Relaxed structures: P-3m1 HfSe2(0001) on Fm-3m CaF2(111)

7 cells of HfSe2(0001) on 7 of CaF2(111), with [5-1-40] along [2-31]; the film is strained by +2.2% and +2.2% in the plane and −1.5% along its normal. The learned potential PET-MAD placed the film on the substrate, for up to three pairs of terminations. DFT then relaxed up to 6 Å on each side of the interface, with the rest of the substrate held and the rest of the film rigid, and the same atoms of each slab alone.

The interface (42 Ca, 84 F, 28 Hf and 56 Se atoms), relaxed in r2SCAN+rVV10:
210
Lattice="-1.9187 9.9698 0 -7.6747 -6.6465 0 0 0 56" pbc="T T F"
F -5.752 -3.321 7.272
F -7.67 0.002 7.272
F -3.833 0.002 7.272
F -9.589 3.325 7.272
F -5.752 3.325 7.272
F -1.914 3.325 7.272
F -3.833 6.649 7.272
Ca -7.673 -2.217 8.081
Ca -3.835 -2.217 8.081
Ca -5.754 1.106 8.081
Ca -1.917 1.106 8.081
Ca -7.673 4.429 8.081
Ca -3.835 4.429 8.081
Ca -1.917 7.753 8.081
F -7.67 -4.431 8.871
F -5.752 -1.108 8.871
F -1.914 -1.108 8.871
F -7.67 2.216 8.871
F -3.833 2.216 8.871
F -5.752 5.539 8.871
F -1.914 5.539 8.871
F -7.674 -2.216 10.414
F -3.837 -2.216 10.414
F -5.756 1.107 10.414
F -1.918 1.107 10.414
F -7.674 4.431 10.414
F -3.837 4.43 10.414
F -1.918 7.754 10.414
Ca -7.678 -4.432 11.198
Ca -5.76 -1.108 11.198
Ca -1.922 -1.108 11.198
Ca -7.678 2.215 11.198
Ca -3.841 2.215 11.198
Ca -5.76 5.538 11.198
Ca -1.922 5.538 11.198
F -5.756 -3.325 11.986
F -7.675 -0.002 11.986
F -3.837 -0.002 11.986
F -5.756 3.322 11.986
F -1.919 3.322 11.986
F -3.837 6.645 11.986
F -1.919 9.968 11.986
F -7.675 -4.431 13.557
F -5.756 -1.108 13.557
F -1.919 -1.108 13.557
F -7.675 2.216 13.557
F -3.837 2.216 13.557
F -5.756 5.539 13.557
F -1.919 5.539 13.557
Ca -5.756 -3.323 14.341
Ca -7.675 0 14.341
Ca -3.837 0 14.341
Ca 0 0 14.341
Ca -5.756 3.323 14.341
Ca -1.919 3.323 14.341
Ca -3.837 6.646 14.341
F -7.675 -2.216 15.124
F -3.837 -2.216 15.124
F -5.756 1.108 15.124
F -1.919 1.108 15.124
F -7.675 4.431 15.124
F -3.837 4.431 15.124
F -1.919 7.754 15.124
F -5.756 -3.323 16.691
F -7.675 0 16.691
F -3.837 0 16.691
F 0 0 16.691
F -5.756 3.323 16.691
F -1.919 3.323 16.691
F -3.837 6.646 16.691
Ca -7.675 -2.216 17.474
Ca -3.837 -2.216 17.474
Ca -5.756 1.108 17.474
Ca -1.919 1.108 17.474
Ca -7.675 4.431 17.474
Ca -3.837 4.431 17.474
Ca -1.919 7.754 17.474
F -7.675 -4.431 18.257
F -5.756 -1.108 18.257
F -1.919 -1.108 18.257
F -7.675 2.216 18.257
F -3.837 2.216 18.257
F -5.756 5.539 18.257
F -1.919 5.539 18.257
F -7.674 -2.217 19.82
F -3.838 -2.216 19.82
F -5.756 1.108 19.82
F -1.919 1.107 19.821
F -7.675 4.432 19.82
F -3.838 4.43 19.82
F -1.92 7.754 19.819
Ca -7.671 -4.432 20.6
Ca -5.759 -1.11 20.599
Ca -1.919 -1.11 20.598
Ca -7.674 2.215 20.598
Ca -3.839 2.217 20.597
Ca -5.757 5.54 20.603
Ca -1.919 5.54 20.597
F -5.754 -3.323 21.392
F -7.674 0.002 21.383
F -3.84 -0.001 21.384
F -0.002 -0.002 21.385
F -5.76 3.327 21.388
F -1.915 3.324 21.382
F -3.838 6.642 21.388
F -7.663 -4.434 22.93
F -5.766 -1.104 22.929
F -1.919 -1.125 22.925
F -7.683 2.213 22.925
F -3.843 2.223 22.922
F -5.757 5.541 22.94
F -1.909 5.544 22.923
Ca -5.757 -3.327 23.73
Ca -7.68 0 23.713
Ca -3.848 -0.003 23.696
Ca -9.588 3.312 23.707
Ca -5.756 3.33 23.714
Ca -1.911 3.326 23.695
Ca -3.837 6.65 23.72
F -1.925 1.091 24.436
F -7.669 -2.223 24.504
F -3.857 -2.205 24.504
F -5.765 1.132 24.48
F -7.673 4.417 24.512
F -3.807 4.441 24.484
F -1.924 7.744 24.518
Se -5.942 -3.731 27.335
Se -8.406 2.436 27.33
Se -1.288 5.287 27.333
Se -4.284 7.66 27.34
Se -5.383 0.053 27.35
Se -1.83 1.493 27.375
Se -4.85 3.847 27.351
Hf -8.136 -3.413 28.868
Hf -4.567 -1.999 28.864
Hf -0.999 -0.571 28.868
Hf -7.587 0.375 28.853
Hf -4.025 1.798 28.881
Hf -7.038 4.173 28.859
Hf -3.475 5.604 28.86
Se -7.303 -5.472 30.386
Se -6.765 -1.677 30.384
Se -3.196 -0.265 30.39
Se -6.227 2.114 30.387
Se -2.656 3.554 30.39
Se -5.669 5.915 30.382
Se -2.098 7.34 30.386
Se -5.939 -3.735 33.486
Se -5.391 0.063 33.486
Se -1.828 1.487 33.486
Se -8.406 2.436 33.486
Se -4.843 3.861 33.486
Se -1.28 5.285 33.486
Se -4.295 7.659 33.486
Hf -8.13 -3.417 35.004
Hf -4.566 -1.993 35.004
Hf -1.003 -0.569 35.004
Hf -7.581 0.381 35.004
Hf -4.018 1.805 35.004
Hf -7.033 4.179 35.004
Hf -3.47 5.603 35.004
Se -7.308 -5.474 36.521
Se -6.76 -1.676 36.521
Se -3.197 -0.252 36.521
Se -6.212 2.122 36.521
Se -2.649 3.546 36.521
Se -5.664 5.92 36.521
Se -2.1 7.344 36.521
Se -5.939 -3.735 39.587
Se -5.391 0.063 39.587
Se -1.828 1.487 39.587
Se -8.406 2.436 39.587
Se -4.843 3.861 39.587
Se -1.28 5.285 39.587
Se -4.295 7.659 39.587
Hf -8.13 -3.417 41.104
Hf -4.566 -1.993 41.104
Hf -1.003 -0.569 41.104
Hf -7.581 0.381 41.104
Hf -4.018 1.805 41.104
Hf -7.033 4.179 41.104
Hf -3.47 5.603 41.104
Se -7.308 -5.474 42.621
Se -6.76 -1.676 42.621
Se -3.197 -0.252 42.621
Se -6.212 2.122 42.621
Se -2.649 3.546 42.621
Se -5.664 5.92 42.621
Se -2.1 7.344 42.621
Se -5.944 -3.733 45.721
Se -5.396 0.065 45.721
Se -1.833 1.489 45.721
Se -8.411 2.438 45.721
Se -4.848 3.863 45.721
Se -1.284 5.287 45.721
Se -4.3 7.661 45.721
Hf -8.136 -3.423 47.234
Hf -4.573 -1.999 47.234
Hf -1.01 -0.575 47.234
Hf -7.588 0.375 47.234
Hf -4.025 1.799 47.234
Hf -7.04 4.173 47.234
Hf -3.477 5.597 47.234
Se -7.312 -5.474 48.749
Se -6.764 -1.676 48.749
Se -3.201 -0.252 48.749
Se -6.216 2.122 48.749
Se -2.653 3.546 48.749
Se -5.668 5.92 48.749
Se -2.104 7.344 48.749

The strained slab of P-3m1 HfSe2(0001) alone (28 Hf and 56 Se atoms), relaxed in r2SCAN+rVV10:
84
Lattice="-1.9187 9.9698 0 -7.6747 -6.6465 0 0 0 34.56" pbc="T T F"
Se -5.936 -3.736 6.57
Se -5.388 0.062 6.57
Se -1.825 1.487 6.57
Se -8.403 2.436 6.57
Se -4.84 3.86 6.57
Se -1.277 5.285 6.57
Se -4.292 7.658 6.57
Hf -8.129 -3.419 8.091
Hf -4.566 -1.995 8.091
Hf -1.003 -0.571 8.091
Hf -7.581 0.379 8.091
Hf -4.018 1.803 8.091
Hf -7.033 4.177 8.091
Hf -3.47 5.601 8.091
Se -7.308 -5.476 9.613
Se -6.76 -1.678 9.613
Se -3.196 -0.253 9.613
Se -6.212 2.12 9.613
Se -2.648 3.545 9.613
Se -5.663 5.918 9.613
Se -2.1 7.343 9.613
Se -5.936 -3.74 12.714
Se -5.388 0.058 12.714
Se -1.824 1.483 12.714
Se -8.403 2.432 12.714
Se -4.84 3.856 12.714
Se -1.276 5.281 12.714
Se -4.291 7.654 12.714
Hf -8.126 -3.421 14.232
Hf -4.563 -1.997 14.232
Hf -1 -0.573 14.232
Hf -7.578 0.377 14.232
Hf -4.015 1.801 14.232
Hf -7.03 4.175 14.232
Hf -3.466 5.599 14.232
Se -7.305 -5.478 15.749
Se -6.757 -1.68 15.749
Se -3.193 -0.256 15.749
Se -6.208 2.118 15.749
Se -2.645 3.542 15.749
Se -5.66 5.916 15.749
Se -2.097 7.34 15.749
Se -5.936 -3.74 18.815
Se -5.388 0.058 18.815
Se -1.824 1.483 18.815
Se -8.403 2.432 18.815
Se -4.84 3.856 18.815
Se -1.276 5.281 18.815
Se -4.291 7.654 18.815
Hf -8.126 -3.421 20.332
Hf -4.563 -1.997 20.332
Hf -1 -0.573 20.332
Hf -7.578 0.377 20.332
Hf -4.015 1.801 20.332
Hf -7.03 4.175 20.332
Hf -3.466 5.599 20.332
Se -7.305 -5.478 21.849
Se -6.757 -1.68 21.849
Se -3.193 -0.256 21.849
Se -6.208 2.118 21.849
Se -2.645 3.542 21.849
Se -5.66 5.916 21.849
Se -2.097 7.34 21.849
Se -5.941 -3.738 24.949
Se -5.393 0.06 24.949
Se -1.829 1.484 24.949
Se -8.408 2.434 24.949
Se -4.844 3.858 24.949
Se -1.281 5.282 24.949
Se -4.296 7.656 24.949
Hf -8.133 -3.427 26.462
Hf -4.569 -2.003 26.462
Hf -1.006 -0.579 26.462
Hf -7.585 0.371 26.462
Hf -4.021 1.795 26.462
Hf -7.036 4.168 26.462
Hf -3.473 5.593 26.462
Se -7.309 -5.478 27.977
Se -6.761 -1.68 27.977
Se -3.197 -0.256 27.977
Se -6.212 2.118 27.977
Se -2.649 3.542 27.977
Se -5.664 5.916 27.977
Se -2.101 7.34 27.977
